Relaxed structures: R-3m NaTlO2(10-14) on Pnnm RuSb2(101)

2 cells of NaTlO2(10-14) on 1 of RuSb2(101), with [20-2-1] along [010]; the film is strained by +0.8% and +0.6% in the plane and −0.4% along its normal. The learned potential PET-MAD placed the film on the substrate, for up to three pairs of terminations. DFT then relaxed up to 6 Å on each side of the interface, with the rest of the substrate held and the rest of the film rigid, and the same atoms of each slab alone.

The interface (20 Na, 40 O, 16 Ru, 32 Sb and 20 Tl atoms), relaxed in r2SCAN+rVV10:
128
Lattice="6.6964 0 0 0 6.7652 0 0 0 57.6" pbc="T T F"
Sb 2.377 2.922 6.639
Sb 0.979 6.298 6.647
Ru 3.272 0.563 7.201
Ru 0.081 3.942 7.197
Sb 5.732 1.546 7.416
Sb 4.323 4.936 7.41
Sb 2.394 1.38 9.438
Sb 0.96 4.754 9.437
Ru 6.684 2.309 9.932
Ru 3.362 5.695 9.931
Sb 4.302 3.307 10.391
Sb 5.75 6.682 10.391
Sb 0.948 3.236 12.207
Sb 2.4 6.618 12.207
Ru 0 0.809 12.72
Ru 3.348 4.191 12.72
Sb 4.296 1.765 13.234
Sb 5.748 5.147 13.234
Sb 0.948 1.721 15.027
Sb 2.4 5.103 15.027
Ru 3.348 2.677 15.541
Ru 0 6.059 15.541
Sb 4.296 0.25 16.054
Sb 5.748 3.632 16.054
Sb 0.948 0.206 17.847
Sb 2.4 3.589 17.847
Ru 3.348 1.162 18.361
Ru 0 4.544 18.361
Sb 5.748 2.118 18.874
Sb 4.296 5.5 18.874
Sb 2.4 2.074 20.668
Sb 0.948 5.456 20.668
Ru 0 3.03 21.181
Ru 3.348 6.412 21.181
Sb 5.748 0.603 21.694
Sb 4.296 3.985 21.694
Sb 2.404 0.565 23.498
Sb 0.951 3.937 23.485
Ru 6.692 1.545 24.017
Ru 3.349 4.9 23.973
Sb 4.288 2.492 24.55
Sb 5.746 5.865 24.485
Sb 2.365 5.767 26.264
Sb 0.963 2.343 26.373
Ru 6.655 6.696 26.741
Ru 3.36 3.431 26.798
Sb 5.754 4.316 27.326
Sb 4.154 0.945 27.403
O 2.877 3.95 28.986
Tl 1.121 6.197 29.203
O 3.286 0.801 29.267
O 6.16 4.251 29.385
Tl 1.345 2.693 29.578
Na 4.623 2.601 29.823
Na 4.378 5.69 29.79
O 6.511 1.27 29.863
O 1.257 5.991 31.584
Na 3.042 0.948 31.936
O 1.308 2.744 31.922
Tl 6.43 0.991 32.03
Tl 6.416 4.375 31.992
O 4.827 6.032 32.041
O 4.813 2.737 32.082
Na 2.985 4.359 32.101
O 6.279 0.999 34.282
Na 1.358 2.683 34.347
Tl 4.707 2.681 34.346
O 6.279 4.381 34.282
Na 1.358 6.065 34.347
Tl 4.707 6.064 34.346
O 3.132 0.984 34.41
O 3.132 4.366 34.41
O 4.577 2.69 36.637
O 4.577 6.072 36.637
Tl 3.006 0.99 36.701
Na 6.352 0.992 36.702
Tl 3.006 4.373 36.701
Na 6.352 4.374 36.702
O 1.431 2.675 36.766
O 1.431 6.058 36.766
O 2.876 0.999 38.993
O 2.876 4.381 38.993
O 6.425 0.984 39.121
Tl 1.304 2.681 39.057
Na 4.651 2.683 39.057
O 6.425 4.366 39.121
Tl 1.304 6.064 39.057
Na 4.651 6.065 39.057
O 1.174 2.69 41.348
O 1.174 6.072 41.348
Na 2.949 0.992 41.413
Tl 6.298 0.99 41.412
Na 2.949 4.374 41.413
Tl 6.298 4.373 41.412
O 4.723 2.675 41.476
O 4.723 6.058 41.476
O 6.168 0.999 43.703
O 6.168 4.381 43.703
O 3.022 0.984 43.832
Na 1.247 2.683 43.768
Tl 4.597 2.681 43.767
O 3.022 4.366 43.832
Na 1.247 6.065 43.768
Tl 4.597 6.064 43.767
Tl 2.895 0.99 46.123
Na 6.242 0.992 46.123
O 4.467 2.69 46.059
Tl 2.895 4.373 46.123
Na 6.242 4.374 46.123
O 4.467 6.072 46.059
O 1.32 2.675 46.187
O 1.32 6.058 46.187
O 2.767 0.989 48.427
O 2.767 4.372 48.427
O 6.325 0.989 48.493
Tl 1.188 2.68 48.476
Na 4.545 2.679 48.459
O 6.325 4.372 48.493
Tl 1.188 6.062 48.476
Na 4.545 6.061 48.459
Tl 6.126 0.988 50.792
O 1.005 2.68 50.788
Tl 6.126 4.371 50.792
O 1.005 6.062 50.788
Na 2.876 0.987 50.873
O 4.687 2.678 50.904
Na 2.876 4.37 50.873
O 4.687 6.06 50.904

The strained slab of R-3m NaTlO2(10-14) alone (20 Na, 40 O and 20 Tl atoms), relaxed in r2SCAN+rVV10:
80
Lattice="6.6964 0 0 0 6.7652 0 0 0 34.56" pbc="T T F"
O 2.908 0.939 6.613
Na 4.723 2.707 6.643
O 2.907 4.322 6.612
Na 4.721 6.088 6.643
O 6.594 1.093 6.721
Tl 1.473 2.69 6.717
O 6.593 4.476 6.721
Tl 1.472 6.072 6.717
Tl 6.415 1.024 9.037
O 1.271 2.713 9.007
Tl 6.414 4.406 9.037
O 1.271 6.096 9.007
Na 3.054 1.009 9.055
O 4.839 2.716 9.084
Na 3.053 4.392 9.056
O 4.839 6.099 9.082
O 6.283 1.028 11.327
O 6.283 4.41 11.327
Na 1.361 2.712 11.391
Tl 4.711 2.711 11.39
Na 1.361 6.095 11.391
Tl 4.711 6.093 11.39
O 3.136 1.013 11.455
O 3.136 4.396 11.455
Tl 3.009 1.019 13.746
Na 6.356 1.021 13.747
O 4.581 2.719 13.682
Tl 3.009 4.402 13.746
Na 6.356 4.403 13.747
O 4.581 6.102 13.682
O 1.434 2.704 13.81
O 1.434 6.087 13.81
O 2.879 1.028 16.037
O 2.879 4.41 16.037
Tl 1.308 2.711 16.101
Na 4.654 2.712 16.102
Tl 1.308 6.093 16.101
Na 4.654 6.095 16.102
O 6.429 1.013 16.166
O 6.429 4.396 16.166
O 1.178 2.719 18.393
O 1.178 6.102 18.393
Na 2.953 1.021 18.457
Tl 6.302 1.019 18.457
O 4.727 2.704 18.521
Na 2.953 4.403 18.457
Tl 6.302 4.402 18.457
O 4.727 6.087 18.521
O 6.172 1.028 20.748
O 6.172 4.41 20.748
Na 1.251 2.712 20.813
Tl 4.6 2.711 20.812
Na 1.251 6.095 20.813
Tl 4.6 6.093 20.812
O 3.026 1.013 20.876
O 3.026 4.396 20.876
O 4.471 2.719 23.104
O 4.471 6.102 23.104
Tl 2.899 1.019 23.167
Na 6.245 1.021 23.168
O 1.324 2.704 23.232
Tl 2.899 4.402 23.167
Na 6.245 4.403 23.168
O 1.324 6.087 23.232
O 2.77 1.018 25.472
O 6.329 1.018 25.538
Tl 1.192 2.709 25.521
Na 4.548 2.708 25.503
O 2.77 4.401 25.472
O 6.329 4.401 25.538
Tl 1.192 6.092 25.521
Na 4.548 6.091 25.503
Tl 6.13 1.018 27.837
O 1.009 2.709 27.832
Tl 6.13 4.4 27.837
O 1.009 6.091 27.832
Na 2.88 1.016 27.918
O 4.691 2.707 27.948
Na 2.88 4.399 27.918
O 4.691 6.09 27.948
